Relaxed crystal structures

InSiS (R-3m), relaxed in HSE06:
{"group": "R-3m", "cell": {"a": 3.875, "c": 36.053}, "sites": [["Si", "6c", 0, 0, 0.1773], ["In", "6c", 0, 0, 0.2493], ["S", "6c", 0, 0, 0.3855]]}

Ga2GeSiS2 (P21/m), relaxed in HSE06:
{"group": "P2_1/m", "cell": {"a": 6.49, "b": 3.747, "c": 11.783, "beta": 100.58}, "sites": [["Si", "2e", 0.9324, 0.25, 0.0364], ["Ge", "2e", 0.426, 0.75, 0.0393], ["Ga", "2e", 0.9993, 0.25, 0.2444], ["Ga", "2e", 0.499, 0.75, 0.249], ["S", "2e", 0.8617, 0.75, 0.3301], ["S", "2e", 0.3598, 0.25, 0.3333]]}

Al2GeSiS2 (P21/m), relaxed in HSE06:
{"group": "P2_1/m", "cell": {"a": 6.458, "b": 3.729, "c": 11.843, "beta": 100.46}, "sites": [["Si", "2e", 0.9324, 0.25, 0.0372], ["Ge", "2e", 0.4266, 0.75, 0.0406], ["Al", "2e", 0.9998, 0.25, 0.2461], ["Al", "2e", 0.4997, 0.75, 0.2503], ["S", "2e", 0.8608, 0.75, 0.3283], ["S", "2e", 0.3595, 0.25, 0.3312]]}

InGaSi2S2 (P21/m), relaxed in HSE06:
{"group": "P2_1/m", "cell": {"a": 6.589, "b": 3.794, "c": 11.918, "beta": 100.78}, "sites": [["Si", "2e", 0.9217, 0.25, 0.0292], ["Si", "2e", 0.4345, 0.75, 0.0385], ["In", "2e", -0.0073, 0.25, 0.2485], ["Ga", "2e", 0.5059, 0.75, 0.2464], ["S", "2e", 0.8467, 0.75, 0.3467], ["S", "2e", 0.3767, 0.25, 0.3299]]}

GaSiS (P-3m1), relaxed in HSE06:
{"group": "P-3m1", "cell": {"a": 3.699, "c": 11.689}, "sites": [["Si", "2d", "1/3", "2/3", 0.0362], ["Ga", "2d", "1/3", "2/3", 0.2424], ["S", "2d", "2/3", "1/3", 0.3291]]}

InGa2Si3S3 (C2/m), relaxed in r2SCAN:
{"group": "C2/m", "cell": {"a": 19.575, "b": 3.749, "c": 11.246, "beta": 89.74}, "sites": [["Si", "4i", 0.2212, 0, 0.0329], ["Si", "4i", 0.8894, 0, 0.0394], ["Si", "4i", 0.5555, 0, 0.0365], ["In", "4i", 0.2224, 0, 0.2611], ["Ga", "4i", 0.8898, 0, 0.2546], ["Ga", "4i", 0.5529, 0, 0.252], ["S", "4i", 0.7864, 0, 0.3607], ["S", "4i", 0.4443, 0, 0.3406], ["S", "4i", 0.102, 0, 0.3481]]}

In4GeSiS4 (P21/m), relaxed in HSE06:
{"group": "P2_1/m", "cell": {"a": 6.749, "b": 3.902, "c": 21.131, "beta": 89.98}, "sites": [["Si", "2e", 0.9199, 0.25, 0.0183], ["Ge", "2e", 0.4134, 0.75, 0.0202], ["In", "2e", 0.9171, 0.25, 0.1415], ["In", "2e", 0.4161, 0.75, 0.1445], ["S", "2e", 0.0806, 0.75, 0.1966], ["S", "2e", 0.5856, 0.25, 0.197], ["In", "2e", 0.2498, 0.25, 0.4337], ["In", "2e", 0.7498, 0.75, 0.4337], ["S", "2e", 0.9165, 0.25, 0.3795], ["S", "2e", 0.4164, 0.75, 0.3795]]}

Tl2HgSiS4 (I-42m), relaxed in HSE06:
{"group": "I-42m", "cell": {"a": 7.862, "c": 6.564}, "sites": [["Tl", "4c", 0, 0.5, 0], ["Hg", "2b", 0, 0, 0.5], ["Si", "2a", 0, 0, 0], ["S", "8i", 0.1525, 0.1525, 0.2002]]}

In4GeSiS4 (P3m1), relaxed in HSE06:
{"group": "P3m1", "cell": {"a": 3.899, "c": 21.2}, "sites": [["Si", "1b", "1/3", "2/3", 0.0192], ["In", "1b", "1/3", "2/3", 0.1417], ["S", "1c", "2/3", "1/3", 0.1954], ["Ge", "1c", "2/3", "1/3", 0.9811], ["In", "1c", "2/3", "1/3", 0.8569], ["S", "1b", "1/3", "2/3", 0.8032], ["In", "1c", "2/3", "1/3", 0.4309], ["In", "1c", "2/3", "1/3", 0.5631], ["S", "1a", 0, 0, 0.3769], ["S", "1a", 0, 0, 0.6171]]}

In4GeSiS4 (P-3m1), relaxed in HSE06:
{"group": "P-3m1", "cell": {"a": 3.899, "c": 42.072}, "sites": [["Si", "2c", 0, 0, 0.0279], ["Ge", "2d", "1/3", "2/3", 0.0471], ["In", "2d", "1/3", "2/3", 0.1096], ["S", "2c", 0, 0, 0.1366], ["S", "2d", "1/3", "2/3", 0.2256], ["In", "2c", 0, 0, 0.2527], ["In", "2c", 0, 0, 0.3193], ["S", "2d", "1/3", "2/3", 0.3466], ["S", "2d", "2/3", "1/3", 0.4395], ["In", "2c", 0, 0, 0.4667]]}
